Relaxed point defects in SnGeS2 (Pmc21)

Each is one defect in a periodic cell, named by the atoms that it adds and removes. Nearby atoms may have rearranged, and its site needn't be the most stable one. Unless it was free, the lattice is the bulk crystal's, which may come from another functional.

One S vacancy (Ge12S23Sn12, charge +2), relaxed in r2SCAN+rVV10:
47
Lattice="-3.7774 8.8912 0 -11.3321 0 0 0 -4.4456 10.8025" pbc="T T T"
Sn -7.525 0.572 0.045
Sn -3.758 0.506 0.139
Sn -11.296 0.469 0.181
Sn -11.308 4.686 0.494
Ge -1.948 1.69 2.543
Ge -5.721 6.125 2.523
Ge -9.43 1.658 2.575
Ge -5.699 1.71 2.555
Ge -13.211 6.173 2.606
Ge -9.491 6.188 2.618
S -11.36 3.226 2.767
S -7.592 3.259 2.782
S -3.801 3.279 2.762
S -7.599 7.699 2.832
S -3.796 7.688 2.812
S -7.579 -1.14 2.878
S -9.489 1.194 4.911
S -5.669 1.199 4.895
S -1.892 1.196 4.863
S -13.238 5.636 4.917
S -9.45 5.626 4.928
S -5.672 5.591 4.862
Sn -3.771 3.841 5.299
Sn -7.545 3.855 5.322
Sn -11.349 -0.562 5.359
Sn -3.776 -0.522 5.442
Sn -7.566 -0.498 5.47
Sn -11.331 3.934 5.588
Ge -1.877 -1.954 7.914
Ge -5.68 -1.734 7.886
Ge -9.46 -1.744 7.958
Ge -5.662 2.862 7.982
Ge -13.566 3.185 8.001
Ge -9.11 3.17 8.024
S -3.759 1.361 8.143
S -7.56 -3.247 8.177
S -7.548 1.368 8.165
S -7.657 5.418 8.191
S -14.99 5.414 8.255
S -1.871 -1.326 10.216
S -5.628 -1.121 10.18
S -9.371 -1.217 10.287
S -13.146 3.231 10.323
S -9.463 3.2 10.34
S -5.648 3.247 10.357
Sn -3.701 0.541 10.71
Sn -7.528 0.602 10.756

One S vacancy (Ge12S23Sn12, charge -2), relaxed in r2SCAN+rVV10:
47
Lattice="-3.7774 8.8912 0 -11.3321 0 0 0 -4.4456 10.8025" pbc="T T T"
Sn -3.682 0.787 0.037
Sn -7.623 4.939 0.032
Sn -3.694 4.937 0.08
Ge -1.858 1.839 2.532
Ge -9.501 1.815 2.603
Ge -5.73 1.792 2.568
Ge -13.199 6.025 2.595
Ge -9.507 6.018 2.591
Ge -5.693 6.051 2.613
S -11.369 7.633 2.812
S -7.589 7.612 2.792
S -3.757 7.606 2.795
S -7.603 3.31 2.944
S -3.805 3.329 2.868
S -11.337 3.362 2.989
S -1.907 1.089 4.811
S -9.46 1.113 4.9
S -5.67 1.127 4.858
S -13.232 5.621 4.985
S -9.466 5.626 4.994
S -5.665 5.606 4.959
Sn -11.339 -0.657 5.32
Sn -3.784 -0.661 5.32
Sn -7.548 -0.613 5.369
Sn -3.75 3.862 5.548
Sn -11.327 3.847 5.74
Sn -7.629 3.904 5.735
Ge -9.429 -1.68 7.868
Ge -5.656 -1.62 7.989
Ge -1.886 -1.539 8.044
Ge -13.1 2.185 8.008
S -11.363 -3.183 8.125
S -7.525 -3.24 8.148
Ge -5.677 2.755 8.053
S -3.775 -3.175 8.184
Ge -9.53 2.518 8.168
S -3.919 1.114 8.278
S -7.492 1.195 8.285
Sn -11.286 1.011 9.98
S -9.513 -1.143 10.146
S -13.183 3.332 10.137
S -5.63 3.386 10.331
S -9.309 3.466 10.322
S -1.874 -1.281 10.37
S -5.664 -1.219 10.365
Sn -11.26 -3.755 10.7
Sn -7.52 -3.85 10.742

One S vacancy (Ge12S23Sn12, charge +1, atomic moments summing to 0.5 μB), relaxed in r2SCAN+rVV10:
47
Lattice="-3.7774 8.8912 0 -11.3321 0 0 0 -4.4456 10.8025" pbc="T T T"
Sn -11.298 0.489 0.039
Sn -11.277 4.771 0.496
Ge -9.404 1.734 2.533
Ge -1.954 1.747 2.495
Ge -5.714 1.748 2.555
Ge -5.704 6.101 2.592
Ge -13.222 6.167 2.609
Ge -9.454 6.193 2.618
S -7.577 -1.158 2.835
S -11.349 3.282 2.766
S -3.817 3.304 2.813
S -7.569 7.704 2.808
S -3.782 7.683 2.791
S -7.567 3.301 2.862
S -1.874 1.205 4.819
S -9.466 1.203 4.859
S -5.66 1.187 4.883
S -5.681 5.609 4.936
S -13.244 5.652 4.931
S -9.439 5.671 4.944
Sn -11.324 -0.532 5.341
Sn -7.552 -0.523 5.437
Sn -3.746 -0.531 5.4
Sn -3.78 3.882 5.393
Sn -7.596 3.884 5.519
Sn -11.31 3.984 5.59
Ge -5.638 -1.69 7.918
Ge -13.46 2.909 7.94
Ge -9.462 -1.696 7.994
Ge -1.847 -1.719 7.975
Ge -9.533 2.561 8.005
Ge -5.738 2.765 7.954
S -11.274 -3.322 8.218
S -7.531 -3.246 8.161
S -3.738 -3.249 8.155
S -7.56 1.197 8.188
S -3.794 1.265 8.169
S -5.616 -1.168 10.242
S -9.379 -1.226 10.339
S -1.856 -1.216 10.326
S -13.174 3.204 10.251
S -9.412 3.225 10.277
S -5.651 3.246 10.281
Sn -7.506 -3.932 10.785
Sn -3.764 -3.913 10.798
Sn -7.517 0.556 10.796
Sn -3.726 0.556 10.799

One Ge vacancy (Ge11S24Sn12, charge -2), relaxed in r2SCAN+rVV10:
47
Lattice="-3.7774 8.8912 0 -11.3321 0 0 0 -4.4456 10.8025" pbc="T T T"
Sn -3.737 5.027 0.014
Sn -11.286 0.542 0.108
Sn -7.549 0.536 0.093
Sn -3.762 0.575 0.055
Sn -7.521 4.936 0.143
Sn -11.284 4.958 0.104
Ge -5.706 1.868 2.508
Ge -1.924 1.88 2.527
Ge -9.491 6.078 2.622
S -11.524 3.418 2.743
S -7.471 3.367 2.723
Ge -5.69 6.04 2.678
Ge -13.258 6.071 2.664
S -7.596 7.629 2.839
S -3.819 3.394 2.865
S -11.331 7.62 2.86
S -3.834 7.659 2.861
S -9.439 1.128 4.697
S -5.666 1.192 4.83
S -1.915 1.186 4.85
S -9.452 5.516 4.92
S -5.719 5.609 5.025
S -13.237 5.658 5.012
Sn -7.579 3.714 5.273
Sn -11.343 3.773 5.278
Sn -11.249 -0.465 5.417
Sn -7.618 -0.457 5.431
Sn -3.776 -0.538 5.368
Sn -3.789 3.921 5.505
Ge -1.898 -1.716 7.935
Ge -13.197 2.729 7.948
Ge -9.437 2.724 7.934
Ge -9.427 -1.708 7.979
Ge -5.661 -1.729 7.958
Ge -5.693 2.758 7.977
S -3.764 -3.279 8.235
S -11.31 1.182 8.231
S -3.782 1.202 8.212
S -7.539 -3.27 8.272
S -11.328 -3.245 8.264
S -7.539 1.191 8.252
S -9.409 -1.202 10.312
S -5.613 -1.186 10.301
S -1.868 -1.172 10.286
S -13.199 3.246 10.28
S -9.432 3.3 10.299
S -5.625 3.299 10.309

One Ge vacancy (Ge11S24Sn12, charge -1, atomic moments summing to 0.7 μB), relaxed in r2SCAN+rVV10:
47
Lattice="-3.7774 8.8912 0 -11.3321 0 0 0 -4.4456 10.8025" pbc="T T T"
Sn -3.756 0.595 0.049
Sn -11.269 4.988 0.049
Sn -11.277 0.549 0.11
Sn -7.541 0.544 0.1
Sn -7.504 4.97 0.085
Ge -5.716 1.862 2.526
Ge -1.908 1.875 2.552
Ge -9.489 6.045 2.623
Ge -13.266 6.016 2.679
Ge -5.709 6.009 2.689
S -11.525 3.424 2.782
S -7.472 3.362 2.751
S -11.358 7.585 2.849
S -7.604 7.613 2.838
S -3.822 3.363 2.903
S -3.845 7.628 2.856
S -9.44 1.101 4.655
S -5.674 1.14 4.856
S -1.918 1.139 4.878
S -9.467 5.521 4.937
S -5.708 5.62 5.044
S -13.249 5.675 5.035
Sn -7.573 3.731 5.285
Sn -11.37 3.788 5.313
Sn -3.778 -0.593 5.371
Sn -11.251 -0.483 5.358
Sn -7.623 -0.487 5.364
Sn -3.795 3.926 5.539
Ge -5.677 -1.725 7.942
Ge -1.879 -1.698 7.939
Ge -9.418 -1.693 7.963
Ge -13.199 2.746 7.963
Ge -9.438 2.763 7.96
Ge -5.678 2.771 7.984
S -3.77 -3.244 8.212
S -11.309 1.208 8.218
S -7.546 1.22 8.247
S -3.781 1.207 8.212
S -7.551 -3.263 8.269
S -11.311 -3.233 8.263
S -9.393 -1.182 10.286
S -5.608 -1.166 10.268
S -1.854 -1.157 10.274
S -13.19 3.246 10.296
S -9.418 3.302 10.315
S -5.628 3.311 10.313
Sn -3.729 0.595 10.799

One Sn vacancy (Ge12S24Sn11, charge -2), relaxed in r2SCAN+rVV10:
47
Lattice="-3.7774 8.8912 0 -11.3321 0 0 0 -4.4456 10.8025" pbc="T T T"
Sn -3.625 0.468 0.026
Ge -9.495 1.711 2.536
Ge -5.669 1.73 2.572
Ge -1.942 1.72 2.574
Ge -9.481 6.149 2.576
Ge -13.282 6.166 2.568
Ge -5.685 6.186 2.556
S -3.823 -1.172 2.845
S -0.033 -1.168 2.847
S -7.597 3.251 2.841
S -11.364 7.7 2.841
S -11.379 3.283 2.858
S -3.796 3.259 2.905
S -9.456 1.153 4.88
S -5.692 1.171 4.913
S -1.908 1.161 4.92
S -13.222 5.633 4.924
S -9.455 5.593 4.916
S -5.702 5.642 4.904
Sn -11.343 -0.589 5.433
Sn -7.545 3.858 5.431
Sn -7.561 -0.573 5.467
Sn -3.787 -0.554 5.48
Sn -11.346 3.864 5.454
Sn -3.789 3.996 5.641
Ge -1.839 -1.726 7.927
Ge -9.436 2.745 7.948
Ge -9.515 -1.712 7.974
Ge -5.67 -1.747 7.995
S -7.536 1.199 8.127
Ge -13.192 2.753 8.054
Ge -5.666 2.813 8.082
S -7.56 -3.287 8.217
S -3.747 -3.283 8.226
S -11.341 -3.237 8.18
S -11.269 1.154 8.166
S -3.78 1.214 8.173
S -1.842 -1.144 10.244
S -9.43 -1.19 10.292
S -5.638 -1.13 10.273
S -13.219 3.176 10.315
S -9.408 3.255 10.269
S -5.611 3.164 10.372
Sn -7.526 0.646 10.724
Sn -3.718 0.617 10.75
Sn -7.652 -3.985 10.8
Sn -11.309 0.601 10.764

One interstitial S atom (Ge12S25Sn12, charge -2), loosely relaxed in r2SCAN+rVV10:
49
Lattice="-3.7774 8.8912 0 -11.3321 0 0 0 -4.4456 10.8025" pbc="T T T"
Sn -7.47 4.949 0.155
Sn -11.333 4.931 0.403
S -9.352 5.368 2.073
Ge -13.297 6.343 2.544
Ge -5.659 6.324 2.454
S -3.465 -0.859 2.644
Ge -9.428 1.532 2.568
Ge -5.639 1.517 2.625
Ge -1.944 1.487 2.599
S -3.824 3.118 2.748
S -11.48 3.17 2.729
S -7.93 -0.83 2.825
S -7.457 3.027 2.78
S -11.375 -1.066 2.873
Ge -9.419 7.064 3.494
S -13.247 5.628 4.828
S -5.746 5.597 4.775
S -5.63 1.239 5.022
S -1.909 1.178 5.012
S -9.537 1.32 4.962
Sn -11.455 3.723 5.335
Sn -3.813 3.933 5.312
S -9.522 5.335 5.31
Sn -7.531 3.744 5.412
Sn -11.338 -0.497 5.606
Sn -3.776 -0.514 5.594
Sn -7.598 -0.388 5.592
Ge -5.648 -1.963 7.735
Ge -1.881 -1.837 7.891
Ge -13.186 2.664 7.887
Ge -9.497 2.691 7.893
Ge -5.674 2.658 7.87
Ge -9.434 -1.677 8.021
S -11.257 -3.295 8.122
S -7.578 1.138 8.126
S -3.759 1.053 8.115
S -7.475 5.436 8.054
S -7.629 -3.323 8.162
S -11.328 1.126 8.172
S -5.612 -1.383 10.104
S -1.861 -1.389 10.173
S -13.189 3.211 10.228
S -9.411 3.211 10.202
S -5.588 3.214 10.186
S -9.414 -1.19 10.336
Sn -11.279 -3.936 10.729
Sn -7.498 -3.941 10.746
Sn -3.728 -3.929 10.707
Sn -3.761 0.288 10.716

One interstitial S atom (Ge12S25Sn12, charge -1, atomic moments summing to 0.7 μB), loosely relaxed in r2SCAN+rVV10:
49
Lattice="-3.7774 8.8912 0 -11.3321 0 0 0 -4.4456 10.8025" pbc="T T T"
Sn -7.468 4.997 0.057
Sn -11.359 4.963 0.167
S -9.384 5.25 1.947
Ge -13.296 6.269 2.543
Ge -5.697 6.295 2.507
Ge -5.646 1.495 2.625
Ge -9.458 1.56 2.582
Ge -1.952 1.448 2.672
S -11.45 3.114 2.735
S -3.528 -0.853 2.795
S -7.462 3.022 2.791
S -3.81 3.091 2.766
S -0.046 -1.107 2.878
S -7.852 -0.932 2.91
Ge -9.45 6.949 3.282
S -13.255 5.584 4.833
S -5.716 5.586 4.812
S -5.657 1.151 5.012
S -9.53 1.275 4.972
S -1.882 1.203 5.076
S -9.491 5.521 5.187
Sn -11.4 3.776 5.307
Sn -3.806 3.868 5.313
Sn -7.523 3.776 5.354
Sn -11.328 -0.53 5.583
Sn -3.731 -0.463 5.748
Sn -7.642 -0.403 5.687
Ge -5.643 -1.903 7.815
Ge -1.869 -1.875 7.877
Ge -13.181 2.719 7.905
Ge -5.687 2.737 7.891
Ge -9.497 2.765 7.896
Ge -9.448 -1.735 7.973
S -11.269 -3.348 8.136
S -3.756 1.122 8.134
S -7.582 1.204 8.102
S -7.498 5.435 8.071
S -7.598 -3.328 8.162
S -11.315 1.176 8.159
S -5.604 -1.378 10.149
S -1.873 -1.381 10.157
S -13.182 3.219 10.249
S -9.416 3.246 10.214
S -5.598 3.226 10.212
S -9.413 -1.171 10.256
Sn -3.73 -3.902 10.712
Sn -3.753 0.317 10.725
Sn -11.28 -3.938 10.751
Sn -7.516 -3.912 10.759

One interstitial Ge atom (Ge13S24Sn12, charge +4), relaxed in r2SCAN+rVV10:
49
Lattice="-3.7774 8.8912 0 -11.3321 0 0 0 -4.4456 10.8025" pbc="T T T"
Sn -3.831 5.122 0.036
Sn -11.289 0.403 0.057
Sn -7.429 0.357 0.123
Sn -11.361 5.154 0.139
Ge -2.168 2.001 1.676
Ge -9.2 2.126 1.706
Ge -5.691 1.765 2.509
Ge -9.52 6.102 2.65
Ge -5.829 6.053 2.637
S -0.077 -0.992 2.657
S -11.306 3.001 2.747
S -3.869 3.349 2.668
S -7.48 3.465 2.706
Ge -13.244 6.301 2.658
S -7.579 -1.12 2.796
S -7.625 7.638 2.759
Ge -11.36 0.984 3.756
S -5.648 1.167 4.835
S -5.679 5.587 4.975
S -9.453 5.689 4.998
S -13.301 5.75 4.963
S -9.594 1.073 5.129
S -1.784 1.089 5.112
Sn -3.726 3.833 5.331
Sn -3.802 -0.691 5.364
Sn -7.48 -0.61 5.402
Sn -7.579 3.845 5.409
Sn -11.38 4.177 5.901
Sn -11.312 -0.639 6.349
Ge -5.628 2.668 7.826
Ge -9.396 2.652 7.911
Ge -5.622 -1.602 7.985
Ge -13.274 2.721 7.982
Ge -1.936 -1.897 8.137
S -7.523 1.116 8.132
S -3.802 -3.327 8.21
Ge -9.424 -1.841 8.166
S -3.732 1.143 8.18
S -11.285 -3.374 8.309
S -7.506 -3.242 8.252
S -11.335 1.163 8.317
S -5.634 3.209 10.195
S -5.62 -1.153 10.285
S -9.388 3.071 10.286
S -13.142 3.159 10.349
S -9.4 -1.049 10.448
S -1.888 -1.137 10.452
Sn -3.799 -4.074 10.733
Sn -7.401 0.702 10.762

One interstitial Ge atom (Ge13S24Sn12, charge +2), relaxed in r2SCAN+rVV10:
49
Lattice="-3.7774 8.8912 0 -11.3321 0 0 0 -4.4456 10.8025" pbc="T T T"
Sn -3.755 0.492 0.023
Sn -3.753 4.939 0.011
Sn -11.284 0.508 0.069
Ge -9.382 4.464 1.736
Ge -13.213 6.182 2.488
Ge -5.733 6.266 2.525
Ge -9.468 1.435 2.746
Ge -2.033 1.476 2.676
Ge -5.649 1.567 2.661
S -3.81 3.128 2.769
S -11.236 3.168 2.78
S -3.784 7.726 2.808
S -7.546 -1.061 2.936
S -7.677 3.182 2.934
S -3.757 -0.866 2.951
Ge -9.376 6.609 2.991
S -13.212 5.552 4.773
S -5.677 5.591 4.819
S -5.715 1.248 5.035
S -1.854 1.21 5.024
S -9.51 1.095 5.062
S -9.443 5.704 5.095
Sn -3.775 3.828 5.319
Sn -11.322 3.842 5.366
Sn -11.375 -0.688 5.487
Sn -7.534 3.923 5.517
Sn -7.569 -0.523 5.661
Sn -3.781 -0.354 5.825
Ge -9.494 -1.961 7.692
Ge -5.67 -1.812 7.912
Ge -1.875 -1.816 7.945
Ge -13.241 2.863 7.966
Ge -9.475 2.876 7.959
Ge -5.612 2.903 7.994
S -11.36 1.281 8.081
S -7.531 1.313 8.086
S -11.31 5.502 8.133
S -3.753 -3.335 8.23
S -3.764 1.27 8.205
S -3.83 5.467 8.214
S -9.425 -1.19 9.876
S -5.65 -1.202 10.236
S -1.872 -1.222 10.248
S -13.176 3.215 10.326
S -9.435 3.24 10.314
S -5.648 3.197 10.37
Sn -11.351 0.544 10.518
Sn -7.509 0.529 10.489
Sn -7.545 -3.876 10.767

One interstitial Ge atom (Ge13S24Sn12, charge +3, atomic moments summing to 0.7 μB), loosely relaxed in r2SCAN+rVV10:
49
Lattice="-3.7774 8.8912 0 -11.3321 0 0 0 -4.4456 10.8025" pbc="T T T"
Sn -11.311 0.328 0.05
Sn -7.404 5.057 0.031
Sn -3.731 0.502 0.079
Sn -11.294 5.167 0.142
Sn -7.52 0.482 0.15
Ge -9.47 2.25 1.91
Ge -1.901 2.268 1.858
Ge -5.669 1.784 2.482
Ge -9.462 6.127 2.639
S -3.881 7.435 2.592
S -7.511 3.426 2.726
S -3.863 3.413 2.74
S -11.398 3.693 2.679
Ge -5.805 5.906 2.684
Ge -13.154 6.034 2.664
S -7.541 7.634 2.825
S -11.367 7.669 2.85
Ge -11.385 0.74 3.315
S -5.662 1.116 4.794
S -9.634 0.98 4.974
S -1.73 0.965 4.996
S -9.444 5.638 4.988
S -13.301 5.668 4.998
S -5.68 5.563 5.075
Sn -3.753 -0.657 5.369
Sn -7.553 -0.603 5.403
Sn -7.589 3.799 5.423
Sn -3.761 3.787 5.396
Sn -11.367 3.985 5.537
Sn -11.307 -0.373 6.386
Ge -5.677 2.677 7.883
Ge -1.908 -1.922 8.016
Ge -5.662 -1.734 7.976
Ge -13.295 2.812 7.965
Ge -9.352 2.856 8.021
Ge -9.422 -1.863 8.123
S -7.581 1.187 8.228
S -3.758 1.181 8.169
S -11.292 -3.398 8.304
S -3.79 -3.368 8.277
S -7.549 -3.343 8.309
S -11.306 1.342 8.306
S -5.672 3.211 10.231
S -5.61 -1.205 10.278
S -13.158 3.185 10.324
S -9.419 -1.104 10.448
S -1.816 -1.105 10.373
S -9.393 3.279 10.403
Sn -3.788 0.649 10.775

One interstitial Ge atom (Ge13S24Sn12, charge +1, atomic moments summing to 0.6 μB), loosely relaxed in r2SCAN+rVV10:
49
Lattice="-3.7774 8.8912 0 -11.3321 0 0 0 -4.4456 10.8025" pbc="T T T"
Sn -11.27 0.539 0.038
Sn -3.738 0.502 0.027
Sn -3.773 4.914 0.006
Ge -9.482 4.492 1.828
Ge -13.219 6.172 2.505
Ge -5.753 6.35 2.518
Ge -9.478 1.434 2.726
Ge -2.059 1.372 2.72
Ge -5.641 1.546 2.662
S -11.326 -1.155 2.816
S -11.263 3.143 2.771
S -3.816 3.088 2.773
S -7.62 -1.094 2.946
S -3.652 -0.689 2.888
S -7.683 3.176 2.909
Ge -9.355 6.652 2.976
S -13.229 5.518 4.79
S -5.692 5.62 4.804
S -5.726 1.203 5.03
S -9.502 1.106 5.056
S -1.847 1.223 5.091
S -9.463 5.7 5.092
Sn -3.808 3.821 5.316
Sn -11.31 3.813 5.354
Sn -11.361 -0.667 5.502
Sn -7.545 3.928 5.481
Sn -7.581 -0.549 5.644
Sn -3.762 -0.356 5.842
Ge -9.472 -1.95 7.692
Ge -5.656 -1.82 7.897
Ge -1.873 -1.818 7.938
Ge -13.227 2.861 7.95
Ge -9.442 2.871 7.968
Ge -5.636 2.892 7.99
S -11.33 1.291 8.09
S -7.53 1.294 8.108
S -11.299 5.491 8.12
S -3.733 -3.35 8.203
S -3.765 1.258 8.199
S -3.819 5.469 8.184
S -9.425 -1.194 9.876
S -5.641 -1.249 10.224
S -1.87 -1.221 10.24
S -13.17 3.22 10.304
S -9.427 3.25 10.333
S -5.624 3.217 10.356
Sn -11.348 0.553 10.541
Sn -7.518 0.522 10.567
Sn -7.544 -3.856 10.758

One interstitial Sn atom (Ge12S24Sn13, charge +4), relaxed in r2SCAN+rVV10:
49
Lattice="-3.7774 8.8912 0 -11.3321 0 0 0 -4.4456 10.8025" pbc="T T T"
Sn -7.394 5.084 0.031
Sn -3.81 5.075 0.033
Sn -7.475 0.459 0.088
Sn -11.306 5.033 0.295
Ge -2.446 1.904 1.608
Ge -9.206 2.176 1.868
Ge -5.752 1.683 2.55
Ge -5.781 6.078 2.648
Ge -13.166 6.168 2.649
S -3.834 7.649 2.566
S -3.935 3.278 2.674
Ge -9.452 6.175 2.662
S -11.098 3.444 2.806
S -7.438 3.421 2.752
S -11.35 7.728 2.818
S -7.555 7.72 2.811
Sn -11.71 1.08 3.347
S -5.704 1.143 4.877
S -13.258 5.663 4.948
S -9.661 1.075 4.957
S -5.653 5.602 5.003
S -9.408 5.71 4.993
S -1.904 1.118 5.223
Sn -3.841 -0.677 5.434
Sn -7.613 -0.574 5.402
Sn -3.732 3.836 5.426
Sn -7.553 3.853 5.43
Sn -11.293 4.069 5.67
Sn -11.295 -0.45 6.291
Ge -5.635 2.626 7.83
Ge -9.377 2.672 7.934
Ge -5.698 -1.629 7.985
Ge -13.221 2.735 7.992
Ge -1.897 -1.852 8.101
Ge -9.395 -1.805 8.126
S -3.79 -3.302 8.229
S -7.53 1.113 8.194
S -3.721 1.146 8.218
S -11.265 -3.342 8.273
S -7.521 -3.271 8.254
S -11.287 1.186 8.378
S -5.611 3.212 10.2
S -5.612 -1.207 10.299
S -13.118 3.165 10.344
S -9.392 3.174 10.345
S -1.852 -1.207 10.51
S -9.362 -1.102 10.477
Sn -3.758 -4.117 10.627
Sn -11.226 -4.045 10.788

One interstitial Sn atom (Ge12S24Sn13, charge +2), loosely relaxed in r2SCAN+rVV10:
49
Lattice="-3.7774 8.8912 0 -11.3321 0 0 0 -4.4456 10.8025" pbc="T T T"
Sn -11.279 0.496 0.103
Sn -3.755 4.835 0.124
Ge -9.638 8.095 1.896
Ge -2.207 1.2 2.643
Sn -9.474 5.137 2.567
Ge -13.255 6.136 2.576
Ge -5.706 6.211 2.557
Ge -9.441 1.481 2.751
S -3.918 2.947 2.793
S -3.813 7.672 2.8
S -7.567 3.07 2.947
S -11.161 3.27 2.938
Ge -5.75 1.567 2.959
S -7.877 -1.014 3.143
S -3.591 -0.889 3.051
S -13.272 5.509 4.877
S -5.645 5.569 4.873
S -1.811 1.192 4.985
S -9.403 5.579 5.048
S -9.49 1.1 5.13
S -5.695 1.138 5.208
Sn -3.781 3.808 5.432
Sn -11.342 -0.716 5.461
Sn -11.345 3.806 5.531
Sn -3.684 -0.517 5.748
Sn -7.494 3.917 5.65
Sn -7.603 -0.612 5.762
Ge -9.45 2.55 7.622
Ge -9.508 -1.747 7.953
Ge -5.638 -1.716 7.98
Ge -1.781 -1.693 8.039
Ge -13.256 2.668 7.97
Ge -5.582 2.691 7.987
S -7.578 -3.259 8.125
S -3.685 -3.244 8.145
S -11.378 1.076 8.128
S -7.479 1.103 8.115
S -11.315 -3.319 8.244
S -3.746 1.085 8.304
S -9.405 3.232 9.889
S -5.649 -1.294 10.309
S -9.41 -1.191 10.255
S -13.169 3.18 10.284
S -5.62 3.196 10.321
S -1.809 -1.248 10.391
Sn -3.754 -3.978 10.599
Sn -7.535 -3.937 10.586
Sn -7.497 0.537 10.672
Sn -11.31 0.582 10.681

One interstitial Sn atom (Ge12S24Sn13, charge +3, atomic moments summing to 0.7 μB), loosely relaxed in r2SCAN+rVV10:
49
Lattice="-3.7774 8.8912 0 -11.3321 0 0 0 -4.4456 10.8025" pbc="T T T"
Sn -7.414 5.076 0.042
Sn -3.81 5.09 0.018
Sn -7.507 0.448 0.115
Sn -11.311 5.063 0.306
Ge -2.407 1.954 1.628
Ge -9.289 2.238 1.909
Ge -5.757 1.699 2.539
S -3.821 7.46 2.593
S -3.949 3.319 2.685
Ge -5.778 6.011 2.651
Ge -13.15 6.052 2.662
Ge -9.449 6.184 2.676
S -3.734 -1.163 2.842
S -7.462 3.43 2.763
S -11.138 3.627 2.803
S -11.383 7.698 2.852
Sn -11.555 1.02 3.253
S -5.694 1.147 4.87
S -9.603 1.099 5.037
S -13.273 5.649 4.978
S -5.641 5.583 5.018
S -9.385 5.729 5.014
S -1.831 1.124 5.151
Sn -7.593 -0.572 5.432
Sn -3.774 -0.634 5.418
Sn -3.733 3.803 5.425
Sn -7.55 3.859 5.453
Sn -11.28 4.058 5.587
Sn -11.301 -0.418 6.287
Ge -5.652 2.609 7.824
Ge -9.394 2.681 7.903
Ge -5.709 -1.648 7.988
Ge -13.224 2.73 7.957
Ge -9.408 -1.811 8.128
Ge -1.889 -1.841 8.079
S -3.776 -3.293 8.235
S -7.542 1.105 8.194
S -3.731 1.141 8.199
S -11.279 -3.359 8.278
S -7.538 -3.288 8.29
S -11.297 1.207 8.35
S -5.66 3.196 10.18
S -5.618 -1.207 10.301
S -13.143 3.161 10.314
S -9.393 3.213 10.322
S -1.844 -1.174 10.479
S -9.39 -1.118 10.474
Sn -3.772 -4.057 10.67
Sn -11.281 -4.098 10.794

One interstitial Sn atom (Ge12S24Sn13, charge +1, atomic moments summing to 0.6 μB), loosely relaxed in r2SCAN+rVV10:
49
Lattice="-3.7774 8.8912 0 -11.3321 0 0 0 -4.4456 10.8025" pbc="T T T"
Sn -11.282 0.451 0.085
Sn -3.753 4.864 0.112
Ge -9.514 7.851 1.941
Sn -9.512 5.115 2.49
Ge -13.267 6.176 2.613
Ge -5.716 6.245 2.579
Ge -2.046 1.364 2.707
Ge -9.468 1.508 2.741
S -3.865 3.017 2.832
S -3.827 7.691 2.844
Ge -5.724 1.562 2.865
S -7.58 3.125 2.923
S -3.503 -0.791 2.997
S -11.267 3.247 2.951
S -7.941 -0.923 3.059
S -13.27 5.536 4.916
S -5.665 5.575 4.887
S -9.415 5.585 4.988
S -9.498 1.145 5.125
S -1.835 1.199 5.078
S -5.694 1.118 5.16
Sn -3.787 3.817 5.427
Sn -11.343 -0.665 5.523
Sn -11.331 3.835 5.547
Sn -7.52 3.896 5.581
Sn -7.607 -0.613 5.665
Sn -3.72 -0.534 5.705
Ge -9.441 2.572 7.701
Ge -9.495 -1.807 7.912
Ge -5.647 -1.736 7.978
Ge -1.817 -1.749 8.007
Ge -13.25 2.677 7.968
Ge -5.61 2.665 7.972
S -7.552 -3.292 8.144
S -11.36 1.091 8.135
S -7.503 1.079 8.13
S -11.332 -3.364 8.243
S -3.709 -3.287 8.155
S -3.744 1.084 8.282
S -9.39 3.24 9.999
S -9.419 -1.231 10.205
S -5.637 -1.295 10.316
S -5.627 3.148 10.317
S -13.152 3.163 10.292
S -1.835 -1.265 10.353
Sn -7.535 -3.908 10.671
Sn -3.713 -3.946 10.67
Sn -11.322 0.523 10.674
Sn -7.513 0.505 10.692

S in place of one Ge atom (Ge11S25Sn12, charge +2), loosely relaxed in r2SCAN+rVV10:
48
Lattice="-3.7774 8.8912 0 -11.3321 0 0 0 -4.4456 10.8025" pbc="T T T"
Sn -11.321 0.502 0.098
Sn -7.556 0.553 0.133
Ge -5.657 1.856 2.534
Ge -13.218 6.118 2.536
Ge -1.986 1.551 2.619
Ge -5.767 5.878 2.632
Ge -9.474 6.082 2.559
S -15.054 7.668 2.737
S -7.235 3.642 2.811
S -7.571 7.553 2.805
S -11.341 7.705 2.764
S -9.812 1.868 2.938
S -11.413 3.111 2.929
S -3.68 3.225 2.861
S -5.658 1.143 4.854
S -1.874 1.086 4.947
S -9.553 1.236 4.865
S -13.215 5.628 4.938
S -5.547 5.628 5.035
S -9.433 5.666 4.971
Sn -11.368 -0.746 5.238
Sn -7.498 -0.606 5.306
Sn -3.794 -0.625 5.401
Sn -7.497 3.919 5.383
Sn -3.677 3.823 5.477
Sn -11.302 4.089 5.861
Ge -1.859 -1.757 7.918
Ge -9.528 -1.721 7.917
Ge -5.65 -1.688 7.907
Ge -13.232 2.758 8.043
Ge -9.471 2.796 8.035
Ge -5.694 2.794 7.952
S -3.779 -3.257 8.176
S -7.573 -3.226 8.176
S -11.328 1.224 8.222
S -7.603 1.249 8.157
S -3.801 1.237 8.191
S -11.327 -3.317 8.254
S -9.429 -1.193 10.212
S -5.646 -1.176 10.211
S -1.887 -1.155 10.21
S -9.442 3.31 10.332
S -5.675 3.283 10.268
S -13.188 3.223 10.359
Sn -7.552 0.547 10.72
Sn -3.746 -3.845 10.799
Sn -11.299 0.537 10.763
Sn -3.77 0.565 10.765
